Relaxed structures from a DFT study of B2H6 adsorbed on bare cubic TaN(100), distorted

They can include metastable forms and reference structures, such as a clean host or a free molecule. Learned potentials proposed many of the starting structures, and made any amorphous part.

A slab (B2H6N48Ta48), relaxed in r2SCAN+rVV10 with the first 32 atoms held:
104
Lattice="12.4087 0 0 0 12.4087 0 0 0 26" pbc="T T F"
N 0 0 5
N 3.102 0 5
N 6.204 0 5
N 9.306 0 5
Ta 1.551 1.551 5
Ta 4.653 1.551 5
Ta 7.755 1.551 5
Ta 10.858 1.551 5
N 0 3.102 5
N 3.102 3.102 5
N 6.204 3.102 5
N 9.306 3.102 5
Ta 1.551 4.653 5
Ta 4.653 4.653 5
Ta 7.755 4.653 5
Ta 10.858 4.653 5
N 0 6.204 5
N 3.102 6.204 5
N 6.204 6.204 5
N 9.306 6.204 5
Ta 1.551 7.755 5
Ta 4.653 7.755 5
Ta 7.755 7.755 5
Ta 10.858 7.755 5
N 0 9.306 5
N 3.102 9.306 5
N 6.204 9.306 5
N 9.306 9.306 5
Ta 1.551 10.858 5
Ta 4.653 10.858 5
Ta 7.755 10.858 5
Ta 10.858 10.858 5
Ta 9.157 0.003 7.117
N 4.605 1.357 7.107
N 10.851 1.382 7.141
N 1.611 1.733 7.104
N 7.763 1.726 7.145
Ta 9.456 3.102 7.118
N 1.611 4.471 7.104
N 7.763 4.478 7.145
N 4.605 4.847 7.107
N 10.851 4.822 7.141
Ta 9.157 6.202 7.117
N 4.612 7.582 7.109
N 10.853 7.573 7.114
N 7.759 7.922 7.134
N 1.54 7.962 7.099
Ta 9.454 9.306 7.131
N 1.541 10.651 7.099
N 7.759 10.691 7.134
N 4.612 11.031 7.109
N 10.852 11.04 7.114
Ta 6.291 -0.001 7.231
Ta 3.326 3.102 7.154
Ta 6.063 3.102 7.19
Ta 12.329 3.102 7.225
Ta 0.14 6.209 7.224
Ta 2.897 6.226 7.152
Ta 6.291 6.204 7.231
Ta 3.291 9.306 7.15
Ta 6.06 9.306 7.198
Ta 0.139 12.403 7.224
Ta 2.897 12.387 7.152
Ta 12.234 9.306 7.286
Ta 7.627 1.445 9.243
Ta 4.761 1.468 9.224
Ta 1.437 1.631 9.223
Ta 10.981 1.669 9.242
Ta 10.981 4.535 9.243
Ta 1.437 4.573 9.223
Ta 4.761 4.737 9.224
Ta 7.627 4.758 9.243
Ta 7.631 7.635 9.244
Ta 1.5 7.699 9.195
Ta 4.774 7.686 9.222
Ta 1.5 10.913 9.195
Ta 4.773 10.927 9.222
Ta 7.631 10.977 9.244
N 9.292 0.021 9.343
N 9.292 6.183 9.344
Ta 10.923 7.859 9.289
N 3.148 9.306 9.343
N 9.238 9.306 9.269
Ta 10.924 10.754 9.289
N 3.073 0.021 9.418
N 3.137 3.102 9.358
N 9.309 3.102 9.353
N 3.073 6.183 9.418
N 6.224 3.102 9.545
N 6.229 9.306 9.544
N 12.378 0.017 9.559
N 12.378 6.186 9.559
N 0.145 9.306 9.588
N 6.181 0.004 9.913
N 0.028 3.102 9.917
N 6.182 6.2 9.913
H 11.17 7.848 11.333
H 9.563 9.307 11.349
H 11.17 10.764 11.333
B 10.309 8.421 11.981
B 10.311 10.191 11.982
H 9.659 7.768 12.726
H 11.011 9.306 12.688
H 9.659 10.845 12.727

A slab (B2H6N48Ta48), relaxed in r2SCAN+rVV10 with the first 32 atoms held:
104
Lattice="12.4087 0 0 0 12.4087 0 0 0 26" pbc="T T F"
N 0 0 5
N 3.102 0 5
N 6.204 0 5
N 9.306 0 5
Ta 1.551 1.551 5
Ta 4.653 1.551 5
Ta 7.755 1.551 5
Ta 10.858 1.551 5
N 0 3.102 5
N 3.102 3.102 5
N 6.204 3.102 5
N 9.306 3.102 5
Ta 1.551 4.653 5
Ta 4.653 4.653 5
Ta 7.755 4.653 5
Ta 10.858 4.653 5
N 0 6.204 5
N 3.102 6.204 5
N 6.204 6.204 5
N 9.306 6.204 5
Ta 1.551 7.755 5
Ta 4.653 7.755 5
Ta 7.755 7.755 5
Ta 10.858 7.755 5
N 0 9.306 5
N 3.102 9.306 5
N 6.204 9.306 5
N 9.306 9.306 5
Ta 1.551 10.858 5
Ta 4.653 10.858 5
Ta 7.755 10.858 5
Ta 10.858 10.858 5
Ta 9.154 0 7.119
N 4.591 1.369 7.106
N 10.85 1.373 7.148
N 1.601 1.744 7.105
N 7.769 1.722 7.142
Ta 9.467 3.1 7.115
N 1.597 4.481 7.109
N 7.773 4.469 7.112
N 10.856 4.824 7.134
N 4.667 4.856 7.097
Ta 9.163 6.204 7.131
N 4.667 7.552 7.097
N 10.856 7.585 7.134
N 1.597 7.928 7.109
N 7.773 7.939 7.112
Ta 9.467 9.308 7.115
N 1.601 10.665 7.105
N 7.769 10.686 7.142
N 4.591 11.039 7.106
N 10.85 11.035 7.148
Ta 0.14 0 7.19
Ta 2.879 0 7.155
Ta 6.284 0 7.22
Ta 3.306 3.123 7.152
Ta 6.068 3.099 7.216
Ta 12.327 3.1 7.224
Ta 0.153 6.204 7.194
Ta 2.92 6.204 7.157
Ta 3.306 9.285 7.152
Ta 6.068 9.309 7.216
Ta 12.327 9.309 7.224
Ta 6.381 6.204 7.268
Ta 7.635 1.435 9.241
Ta 4.774 1.47 9.225
Ta 1.449 1.637 9.225
Ta 10.996 1.659 9.245
Ta 10.995 4.535 9.236
Ta 1.435 4.58 9.222
Ta 4.705 4.573 9.198
Ta 1.436 7.828 9.222
Ta 4.706 7.835 9.198
Ta 10.995 7.873 9.235
Ta 10.996 10.75 9.245
Ta 1.449 10.771 9.225
Ta 4.774 10.938 9.225
Ta 7.635 10.973 9.241
N 9.306 0 9.349
N 9.331 3.087 9.344
Ta 7.679 4.753 9.268
N 3.06 6.204 9.34
N 9.358 6.204 9.322
Ta 7.679 7.656 9.268
N 9.331 9.322 9.344
N 3.074 0 9.356
N 3.134 3.075 9.426
N 3.134 9.333 9.426
N 12.392 0 9.546
N 6.051 6.204 9.517
N 12.392 6.204 9.541
N 6.244 3.082 9.563
N 6.244 9.326 9.563
N 6.183 0 9.924
N 0.025 3.098 9.925
N 0.025 9.31 9.925
H 8.13 4.737 11.28
H 8.137 7.67 11.278
H 6.576 6.208 11.589
B 7.424 5.327 12.079
B 7.428 7.085 12.078
H 8.244 6.205 12.646
H 6.904 4.679 12.923
H 6.912 7.738 12.921

A slab (B2H6N48Ta48), relaxed in r2SCAN+rVV10 with the first 32 atoms held:
104
Lattice="12.4087 0 0 0 12.4087 0 0 0 26" pbc="T T F"
N 0 0 5
N 3.102 0 5
N 6.204 0 5
N 9.306 0 5
Ta 1.551 1.551 5
Ta 4.653 1.551 5
Ta 7.755 1.551 5
Ta 10.858 1.551 5
N 0 3.102 5
N 3.102 3.102 5
N 6.204 3.102 5
N 9.306 3.102 5
Ta 1.551 4.653 5
Ta 4.653 4.653 5
Ta 7.755 4.653 5
Ta 10.858 4.653 5
N 0 6.204 5
N 3.102 6.204 5
N 6.204 6.204 5
N 9.306 6.204 5
Ta 1.551 7.755 5
Ta 4.653 7.755 5
Ta 7.755 7.755 5
Ta 10.858 7.755 5
N 0 9.306 5
N 3.102 9.306 5
N 6.204 9.306 5
N 9.306 9.306 5
Ta 1.551 10.858 5
Ta 4.653 10.858 5
Ta 7.755 10.858 5
Ta 10.858 10.858 5
N 4.613 1.374 7.115
N 10.849 1.367 7.117
N 7.769 1.721 7.14
N 1.552 1.756 7.087
Ta 9.453 3.102 7.123
N 1.552 4.447 7.087
N 7.769 4.482 7.14
N 4.613 4.83 7.115
N 10.849 4.837 7.117
Ta 9.156 6.212 7.116
N 4.606 7.565 7.101
N 10.854 7.588 7.15
N 1.609 7.935 7.106
N 7.764 7.93 7.141
Ta 9.456 9.307 7.11
N 1.608 10.677 7.106
N 7.764 10.683 7.141
N 4.606 11.047 7.101
N 10.855 11.025 7.15
Ta 9.157 12.4 7.116
Ta 0.159 0.005 7.234
Ta 2.896 0.02 7.171
Ta 6.286 0.001 7.227
Ta 3.295 3.102 7.151
Ta 6.053 3.102 7.184
Ta 0.158 6.199 7.234
Ta 2.896 6.184 7.171
Ta 6.286 6.202 7.226
Ta 3.326 9.306 7.157
Ta 6.06 9.306 7.188
Ta 12.329 9.306 7.231
Ta 12.284 3.102 7.257
Ta 7.624 1.436 9.239
Ta 4.782 1.454 9.23
Ta 10.927 1.64 9.209
Ta 10.927 4.563 9.209
Ta 4.781 4.75 9.23
Ta 7.624 4.767 9.239
Ta 7.626 7.642 9.242
Ta 4.761 7.675 9.223
Ta 1.432 7.834 9.227
Ta 10.981 7.871 9.247
Ta 10.98 10.743 9.247
Ta 1.432 10.779 9.227
Ta 4.761 10.938 9.223
Ta 7.627 10.97 9.242
Ta 1.485 1.524 9.261
N 3.16 3.102 9.258
Ta 1.486 4.681 9.261
N 9.312 9.306 9.348
N 9.291 3.102 9.364
N 3.081 6.237 9.404
N 9.291 6.209 9.358
N 3.133 9.306 9.358
N 3.081 12.376 9.403
N 9.292 12.403 9.359
N 6.221 3.102 9.527
N 6.234 9.306 9.541
N 0.033 3.103 9.604
N 12.343 6.223 9.563
N 12.343 12.389 9.563
N 6.188 6.214 9.934
N 0.022 9.307 9.926
N 6.189 12.398 9.934
H 2.776 3.096 11.287
H 1.263 1.569 11.361
H 1.268 4.628 11.364
B 2.091 2.211 11.986
B 2.093 3.983 11.987
H 2.802 1.617 12.726
H 1.369 3.097 12.672
H 2.807 4.573 12.729

A slab (B2H6N48Ta48), relaxed in r2SCAN+rVV10 with the first 32 atoms held:
104
Lattice="12.4087 0 0 0 12.4087 0 0 0 26" pbc="T T F"
N 0 0 5
N 3.102 0 5
N 6.204 0 5
N 9.306 0 5
Ta 1.551 1.551 5
Ta 4.653 1.551 5
Ta 7.755 1.551 5
Ta 10.858 1.551 5
N 0 3.102 5
N 3.102 3.102 5
N 6.204 3.102 5
N 9.306 3.102 5
Ta 1.551 4.653 5
Ta 4.653 4.653 5
Ta 7.755 4.653 5
Ta 10.858 4.653 5
N 0 6.204 5
N 3.102 6.204 5
N 6.204 6.204 5
N 9.306 6.204 5
Ta 1.551 7.755 5
Ta 4.653 7.755 5
Ta 7.755 7.755 5
Ta 10.858 7.755 5
N 0 9.306 5
N 3.102 9.306 5
N 6.204 9.306 5
N 9.306 9.306 5
Ta 1.551 10.858 5
Ta 4.653 10.858 5
Ta 7.755 10.858 5
Ta 10.858 10.858 5
N 4.61 1.361 7.092
N 10.841 1.383 7.144
N 1.593 1.741 7.097
N 7.763 1.713 7.142
Ta 9.442 3.107 7.119
N 1.592 4.467 7.097
N 7.757 4.488 7.143
N 4.617 4.845 7.09
N 10.847 4.825 7.146
Ta 9.164 6.206 7.111
N 4.607 7.562 7.104
N 10.847 7.589 7.141
N 1.598 7.943 7.106
N 7.765 7.93 7.137
Ta 9.446 9.311 7.117
N 1.598 10.67 7.106
N 7.759 10.681 7.138
N 4.604 11.047 7.103
N 10.853 11.029 7.143
Ta 9.163 12.399 7.111
Ta 0.147 0.001 7.189
Ta 2.883 0.004 7.163
Ta 6.288 0 7.235
Ta 3.32 3.104 7.166
Ta 6.045 3.1 7.219
Ta 12.317 3.104 7.229
Ta 0.148 6.207 7.19
Ta 2.885 6.202 7.163
Ta 6.293 6.203 7.239
Ta 3.32 9.304 7.159
Ta 6.051 9.306 7.196
Ta 12.324 9.308 7.23
Ta 1.423 1.629 9.217
Ta 10.982 1.668 9.241
Ta 10.982 4.539 9.242
Ta 1.421 4.577 9.217
Ta 4.771 7.683 9.221
Ta 7.641 7.654 9.236
Ta 1.424 7.84 9.223
Ta 10.98 7.872 9.24
Ta 10.979 10.744 9.241
Ta 1.426 10.775 9.224
Ta 4.773 10.934 9.223
Ta 7.64 10.959 9.237
Ta 7.633 1.409 9.252
Ta 4.766 1.48 9.263
N 3.118 3.101 9.344
N 9.322 3.102 9.345
Ta 4.76 4.715 9.26
Ta 7.636 4.794 9.251
N 3.057 6.217 9.351
N 9.303 6.209 9.353
N 3.134 9.307 9.362
N 9.31 9.307 9.359
N 3.057 12.397 9.351
N 9.303 12.404 9.352
N 6.283 3.101 9.471
N 12.375 6.209 9.541
N 6.234 9.306 9.546
N 12.375 12.407 9.541
N 0.022 3.103 9.92
N 6.191 6.23 9.886
N 0.017 9.308 9.925
N 6.197 12.379 9.906
H 4.277 4.561 11.347
H 4.278 1.653 11.355
H 5.805 3.108 11.59
B 4.995 2.232 12.145
B 4.994 3.986 12.14
H 4.206 3.111 12.75
H 5.575 4.633 12.946
H 5.577 1.593 12.954

A slab (B2H6N48Ta48), relaxed in r2SCAN+rVV10 with the first 32 atoms held:
104
Lattice="12.4087 0 0 0 12.4087 0 0 0 26" pbc="T T F"
N 0 0 5
N 3.102 0 5
N 6.204 0 5
N 9.306 0 5
Ta 1.551 1.551 5
Ta 4.653 1.551 5
Ta 7.755 1.551 5
Ta 10.858 1.551 5
N 0 3.102 5
N 3.102 3.102 5
N 6.204 3.102 5
N 9.306 3.102 5
Ta 1.551 4.653 5
Ta 4.653 4.653 5
Ta 7.755 4.653 5
Ta 10.858 4.653 5
N 0 6.204 5
N 3.102 6.204 5
N 6.204 6.204 5
N 9.306 6.204 5
Ta 1.551 7.755 5
Ta 4.653 7.755 5
Ta 7.755 7.755 5
Ta 10.858 7.755 5
N 0 9.306 5
N 3.102 9.306 5
N 6.204 9.306 5
N 9.306 9.306 5
Ta 1.551 10.858 5
Ta 4.653 10.858 5
Ta 7.755 10.858 5
Ta 10.858 10.858 5
Ta 9.17 0.004 7.109
N 4.617 1.363 7.101
N 10.86 1.375 7.14
N 1.59 1.732 7.101
N 7.766 1.724 7.149
Ta 9.455 3.09 7.108
N 1.6 4.457 7.102
N 7.774 4.494 7.145
N 4.59 4.83 7.069
N 10.845 4.825 7.147
Ta 9.174 6.221 7.119
N 4.601 7.574 7.084
N 10.863 7.583 7.148
N 1.597 7.949 7.101
Ta 9.441 9.294 7.112
N 1.593 10.672 7.099
N 7.769 10.689 7.148
N 10.847 11.019 7.138
N 4.615 11.051 7.101
Ta 2.893 0 7.161
Ta 6.299 0.002 7.235
Ta 3.318 3.089 7.171
Ta 6.048 3.113 7.204
Ta 12.32 3.103 7.231
Ta 0.156 6.201 7.194
Ta 2.886 6.204 7.177
Ta 6.25 6.203 7.24
N 7.747 7.918 7.17
Ta 3.321 9.318 7.163
Ta 6.047 9.303 7.208
Ta 12.32 9.304 7.234
Ta 0.156 12.405 7.2
Ta 7.633 1.434 9.244
Ta 4.776 1.47 9.222
Ta 1.431 1.618 9.221
Ta 10.981 1.664 9.236
Ta 10.989 4.54 9.243
Ta 1.429 4.569 9.223
Ta 7.66 4.761 9.224
Ta 1.426 7.829 9.221
Ta 10.98 7.864 9.244
Ta 10.978 10.741 9.234
Ta 1.429 10.789 9.218
Ta 4.775 10.95 9.221
Ta 7.632 10.978 9.244
N 3.127 3.099 9.342
N 9.316 3.111 9.343
Ta 4.788 4.754 9.29
N 3.062 6.2 9.349
Ta 7.629 7.643 9.26
Ta 4.776 7.685 9.293
N 3.128 9.31 9.326
N 9.307 9.294 9.345
N 3.066 0 9.374
N 9.304 0.001 9.353
N 9.311 6.208 9.357
N 6.259 3.091 9.52
N 12.377 6.201 9.545
N 6.258 9.33 9.518
N 12.37 12.405 9.549
N 6.187 0.004 9.923
N 0.027 3.095 9.911
N 0.027 9.308 9.9
N 6.242 6.179 10.168
H 4.324 7.892 11.228
H 4.848 4.766 11.287
B 5.799 5.638 11.49
H 6.583 5.112 12.235
B 5.046 7.611 12.197
H 6.151 8.06 12.188
H 5.004 6.322 12.307
H 4.367 7.835 13.161

A slab (B2H6N48Ta48), relaxed in rev-vdW-DF2 with the first 32 atoms held:
104
Lattice="12.4534 0 0 0 12.4534 0 0 0 26.0936" pbc="T T F"
N 0 0 5.018
N 3.113 0 5.018
N 6.226 0 5.018
N 9.339 0 5.018
Ta 1.557 1.557 5.018
Ta 4.67 1.557 5.018
Ta 7.783 1.557 5.018
Ta 10.897 1.557 5.018
N 0 3.113 5.018
N 3.113 3.113 5.018
N 6.226 3.113 5.018
N 9.339 3.113 5.018
Ta 1.557 4.67 5.018
Ta 4.67 4.67 5.018
Ta 7.783 4.67 5.018
Ta 10.897 4.67 5.018
N 0 6.226 5.018
N 3.113 6.226 5.018
N 6.226 6.226 5.018
N 9.339 6.226 5.018
Ta 1.557 7.783 5.018
Ta 4.67 7.783 5.018
Ta 7.783 7.783 5.018
Ta 10.897 7.783 5.018
N 0 9.339 5.018
N 3.113 9.339 5.018
N 6.226 9.339 5.018
N 9.339 9.339 5.018
Ta 1.557 10.897 5.018
Ta 4.67 10.897 5.018
Ta 7.783 10.897 5.018
Ta 10.897 10.897 5.018
N 4.646 1.371 7.127
N 1.577 1.738 7.144
N 1.577 4.489 7.144
N 4.647 4.855 7.127
Ta 0.128 0.001 7.233
Ta 2.925 0.003 7.178
N 10.88 1.388 7.166
N 7.786 1.719 7.156
Ta 3.297 3.113 7.19
Ta 9.48 3.114 7.166
N 7.785 4.507 7.156
N 10.88 4.838 7.166
Ta 0.128 6.225 7.233
Ta 2.926 6.223 7.179
Ta 9.194 6.233 7.161
N 4.643 7.6 7.152
N 10.89 7.615 7.16
N 1.577 7.961 7.153
N 7.788 7.955 7.161
Ta 3.289 9.34 7.172
Ta 6.094 9.34 7.249
Ta 9.481 9.34 7.169
N 1.577 10.719 7.153
N 7.787 10.725 7.161
N 4.644 11.079 7.152
N 10.891 11.065 7.16
Ta 9.194 12.446 7.161
Ta 6.329 0 7.266
Ta 6.072 3.113 7.251
Ta 12.346 3.113 7.257
Ta 6.329 6.226 7.266
Ta 12.352 9.34 7.258
Ta 7.711 1.441 9.272
Ta 1.456 1.569 9.258
Ta 4.749 1.56 9.305
Ta 10.991 1.633 9.274
Ta 10.991 4.594 9.274
Ta 1.457 4.658 9.258
Ta 4.748 4.666 9.306
Ta 7.711 4.785 9.272
Ta 7.705 7.736 9.271
Ta 1.461 7.81 9.267
Ta 4.746 7.8 9.264
Ta 10.978 7.857 9.271
Ta 10.978 10.823 9.272
Ta 1.461 10.871 9.267
Ta 4.746 10.88 9.264
Ta 7.706 10.944 9.271
N 3.112 3.113 9.405
N 9.346 3.113 9.409
N 3.073 6.24 9.408
N 9.35 6.236 9.428
N 3.13 9.34 9.444
N 9.334 9.34 9.444
N 3.073 12.44 9.408
N 9.35 12.444 9.428
N 6.323 3.113 9.486
N 12.422 6.233 9.621
N 12.421 12.447 9.621
N 6.191 6.257 9.705
N 6.257 9.34 9.652
N 6.191 12.423 9.707
N 0.032 3.114 9.78
N 0.02 9.34 9.786
H 4.329 1.64 11.344
H 4.326 4.585 11.344
H 5.902 3.114 11.559
B 5.085 2.231 12.108
B 5.084 3.996 12.107
H 4.294 3.113 12.726
H 5.658 1.578 12.924
H 5.656 4.65 12.923

A slab (B2H6N48Ta48), relaxed in vdW-DF2 with the first 32 atoms held:
104
Lattice="12.7711 0 0 0 12.7711 0 0 0 26.7592" pbc="T T F"
N 0 0 5.146
N 3.193 0 5.146
N 6.385 0 5.146
N 9.578 0 5.146
Ta 1.596 1.596 5.146
Ta 4.789 1.596 5.146
Ta 7.981 1.596 5.146
Ta 11.175 1.596 5.146
N 0 3.193 5.146
N 3.193 3.193 5.146
N 6.385 3.193 5.146
N 9.578 3.193 5.146
Ta 1.596 4.789 5.146
Ta 4.789 4.789 5.146
Ta 7.981 4.789 5.146
Ta 11.175 4.789 5.146
N 0 6.385 5.146
N 3.193 6.385 5.146
N 6.385 6.385 5.146
N 9.578 6.385 5.146
Ta 1.596 7.981 5.146
Ta 4.789 7.981 5.146
Ta 7.981 7.981 5.146
Ta 11.175 7.981 5.146
N 0 9.578 5.146
N 3.193 9.578 5.146
N 6.385 9.578 5.146
N 9.578 9.578 5.146
Ta 1.596 11.175 5.146
Ta 4.789 11.175 5.146
Ta 7.981 11.175 5.146
Ta 11.175 11.175 5.146
N 4.735 1.383 7.317
N 1.66 1.8 7.32
Ta 9.643 3.329 7.334
N 1.648 4.619 7.325
N 4.742 4.966 7.318
Ta 9.508 6.25 7.332
N 4.723 7.777 7.326
N 8.044 8.082 7.346
N 1.655 8.189 7.324
Ta 9.663 9.698 7.33
N 1.646 11.007 7.333
N 4.738 11.34 7.332
Ta 9.498 12.653 7.33
Ta 0.18 0.031 7.405
Ta 2.951 0.012 7.379
N 11.118 1.503 7.355
N 8.029 1.7 7.353
Ta 3.435 3.18 7.378
Ta 6.2 3.163 7.433
N 7.883 4.634 7.383
N 11.268 4.946 7.385
Ta 0.182 6.416 7.407
Ta 2.948 6.398 7.38
N 11.124 7.875 7.354
Ta 6.204 9.545 7.403
Ta 3.433 9.565 7.378
N 7.904 11.001 7.377
N 11.258 11.344 7.389
Ta 12.722 3.206 7.509
Ta 6.435 6.373 7.505
Ta 12.719 9.596 7.507
Ta 6.442 12.75 7.502
Ta 4.933 1.47 9.544
Ta 1.437 1.726 9.544
Ta 11.314 1.755 9.542
Ta 1.442 4.692 9.547
Ta 4.921 4.875 9.549
Ta 7.843 7.828 9.534
Ta 1.444 8.111 9.546
Ta 11.317 8.141 9.543
Ta 7.838 1.422 9.552
N 3.197 3.195 9.585
N 9.611 3.195 9.598
Ta 11.316 4.654 9.573
Ta 7.833 4.936 9.582
N 3.177 6.39 9.587
N 9.547 6.383 9.602
Ta 4.946 7.844 9.551
N 3.2 9.584 9.584
N 9.612 9.582 9.604
Ta 11.32 11.04 9.575
Ta 1.45 11.073 9.551
Ta 4.942 11.281 9.553
Ta 7.843 11.302 9.565
N 3.181 12.759 9.586
N 9.548 12.766 9.603
N 12.733 0.019 9.791
N 6.447 3.171 9.781
N 12.733 6.403 9.793
N 6.42 9.558 9.784
N 0.017 3.204 10.296
N 6.383 6.392 10.299
N 0.017 9.587 10.297
N 6.386 12.745 10.303
H 4.477 1.766 11.921
H 4.488 4.627 11.867
H 5.897 3.198 12.355
B 5.025 2.33 12.821
B 5.037 4.091 12.785
H 4.191 3.227 13.314
H 5.531 4.745 13.633
H 5.514 1.712 13.699

A slab (B2H6N48Ta48), relaxed in RPBE with the first 32 atoms held:
104
Lattice="12.5552 0 0 0 12.5552 0 0 0 26.3068" pbc="T T F"
N 0 0 5.059
N 3.139 0 5.059
N 6.277 0 5.059
N 9.416 0 5.059
Ta 1.569 1.569 5.059
Ta 4.708 1.569 5.059
Ta 7.846 1.569 5.059
Ta 10.986 1.569 5.059
N 0 3.139 5.059
N 3.139 3.139 5.059
N 6.277 3.139 5.059
N 9.416 3.139 5.059
Ta 1.569 4.708 5.059
Ta 4.708 4.708 5.059
Ta 7.846 4.708 5.059
Ta 10.986 4.708 5.059
N 0 6.277 5.059
N 3.139 6.277 5.059
N 6.277 6.277 5.059
N 9.416 6.277 5.059
Ta 1.569 7.846 5.059
Ta 4.708 7.846 5.059
Ta 7.846 7.846 5.059
Ta 10.986 7.846 5.059
N 0 9.416 5.059
N 3.139 9.416 5.059
N 6.277 9.416 5.059
N 9.416 9.416 5.059
Ta 1.569 10.986 5.059
Ta 4.708 10.986 5.059
Ta 7.846 10.986 5.059
Ta 10.986 10.986 5.059
Ta 9.277 0 7.209
N 4.665 1.386 7.191
N 10.973 1.397 7.228
N 7.86 1.74 7.227
N 1.611 1.752 7.192
Ta 9.555 3.139 7.209
N 1.611 4.525 7.192
N 7.859 4.536 7.228
N 4.666 4.891 7.192
N 10.973 4.88 7.228
Ta 9.277 6.277 7.209
N 4.666 7.663 7.192
N 10.972 7.675 7.228
N 1.611 8.03 7.192
N 7.859 8.018 7.227
Ta 9.555 9.416 7.209
N 1.611 10.802 7.192
N 7.859 10.814 7.228
N 4.665 11.168 7.192
N 10.973 11.157 7.228
Ta 0.135 0 7.279
Ta 2.934 -0.001 7.251
Ta 6.362 -0.001 7.293
Ta 3.342 3.139 7.251
Ta 6.142 3.138 7.279
Ta 12.469 3.139 7.294
Ta 0.136 6.277 7.279
Ta 2.935 6.278 7.251
Ta 6.363 6.277 7.294
Ta 3.342 9.415 7.251
Ta 6.141 9.416 7.279
Ta 12.469 9.416 7.294
Ta 4.818 1.494 9.329
Ta 7.717 1.455 9.345
Ta 1.458 1.643 9.33
Ta 11.114 1.683 9.345
Ta 1.458 4.635 9.33
Ta 11.114 4.594 9.345
Ta 4.818 4.781 9.33
Ta 7.718 4.821 9.345
Ta 7.718 7.733 9.345
Ta 4.819 7.774 9.33
Ta 1.458 7.92 9.33
Ta 11.114 7.96 9.345
Ta 1.458 10.913 9.33
Ta 11.114 10.872 9.345
Ta 4.819 11.061 9.33
Ta 7.717 11.1 9.345
N 3.1 0 9.5
N 9.396 0 9.476
N 3.176 3.138 9.499
N 9.436 3.139 9.476
N 3.1 6.277 9.5
N 9.396 6.277 9.476
N 3.177 9.416 9.499
N 9.436 9.416 9.476
N 12.53 0 9.668
N 6.302 3.138 9.669
N 12.53 6.277 9.668
N 6.302 9.416 9.667
N 6.249 0.001 10.016
N 0.029 3.139 10.011
N 6.248 6.277 10.009
N 0.03 9.416 10.01
H 4.013 0.877 13.837
H 5.633 2.142 13.885
H 4.394 3.782 13.863
B 4.827 1.349 14.578
B 5.056 3.103 14.594
H 5.487 0.666 15.307
H 4.255 2.31 15.291
H 5.868 3.581 15.334

A slab (B2H6N48Ta48), relaxed in rev-vdW-DF2 with the first 32 atoms held:
104
Lattice="12.4534 0 0 0 12.4534 0 0 0 26.0936" pbc="T T F"
N 0 0 5.018
N 3.113 0 5.018
N 6.226 0 5.018
N 9.339 0 5.018
Ta 1.557 1.557 5.018
Ta 4.67 1.557 5.018
Ta 7.783 1.557 5.018
Ta 10.897 1.557 5.018
N 0 3.113 5.018
N 3.113 3.113 5.018
N 6.226 3.113 5.018
N 9.339 3.113 5.018
Ta 1.557 4.67 5.018
Ta 4.67 4.67 5.018
Ta 7.783 4.67 5.018
Ta 10.897 4.67 5.018
N 0 6.226 5.018
N 3.113 6.226 5.018
N 6.226 6.226 5.018
N 9.339 6.226 5.018
Ta 1.557 7.783 5.018
Ta 4.67 7.783 5.018
Ta 7.783 7.783 5.018
Ta 10.897 7.783 5.018
N 0 9.339 5.018
N 3.113 9.339 5.018
N 6.226 9.339 5.018
N 9.339 9.339 5.018
Ta 1.557 10.897 5.018
Ta 4.67 10.897 5.018
Ta 7.783 10.897 5.018
Ta 10.897 10.897 5.018
N 4.658 1.383 7.143
N 4.619 4.827 7.102
N 4.629 7.618 7.113
N 4.656 11.074 7.145
Ta 0.128 -0.001 7.249
Ta 2.95 0.003 7.18
Ta 9.196 0 7.157
N 10.892 1.385 7.154
N 1.572 1.732 7.158
N 7.795 1.729 7.17
Ta 3.298 3.099 7.189
Ta 6.089 3.126 7.239
Ta 9.493 3.107 7.161
N 1.581 4.483 7.156
N 7.8 4.504 7.17
N 10.885 4.84 7.16
Ta 0.125 6.227 7.247
Ta 2.942 6.227 7.198
Ta 6.273 6.222 7.246
Ta 9.192 6.231 7.166
N 10.889 7.615 7.161
N 7.789 7.944 7.19
N 1.581 7.973 7.154
Ta 6.091 9.329 7.242
Ta 9.485 9.34 7.162
Ta 3.302 9.351 7.183
N 1.578 10.721 7.154
N 7.794 10.726 7.171
N 10.887 11.065 7.152
Ta 6.333 0 7.262
Ta 12.345 3.112 7.257
Ta 12.344 9.344 7.255
Ta 1.467 1.519 9.273
Ta 4.759 1.503 9.261
Ta 7.686 1.465 9.281
Ta 10.982 1.602 9.261
Ta 10.981 4.624 9.265
Ta 1.464 4.696 9.268
Ta 4.786 4.761 9.331
Ta 7.698 4.762 9.266
Ta 1.46 7.748 9.265
Ta 4.77 7.729 9.332
Ta 7.668 7.684 9.298
Ta 10.976 7.826 9.265
Ta 10.98 10.85 9.258
Ta 1.465 10.935 9.269
Ta 4.76 10.96 9.261
Ta 7.685 10.994 9.282
N 9.344 0.001 9.433
N 3.13 3.113 9.368
N 9.34 3.122 9.397
N 3.077 6.225 9.447
N 9.345 6.23 9.437
N 3.133 9.342 9.354
N 9.332 9.325 9.391
N 3.083 -0.001 9.475
N 6.264 3.103 9.555
N 6.268 9.362 9.551
N 0.041 3.111 9.697
N 12.41 6.224 9.682
N 0.042 9.339 9.69
N 12.409 12.452 9.695
N 6.206 0.004 9.843
N 6.262 6.207 10.187
H 4.874 4.785 11.329
H 4.355 7.944 11.269
B 5.829 5.666 11.518
B 5.086 7.65 12.238
H 6.199 8.097 12.228
H 6.628 5.141 12.26
H 5.034 6.354 12.34
H 4.403 7.874 13.209
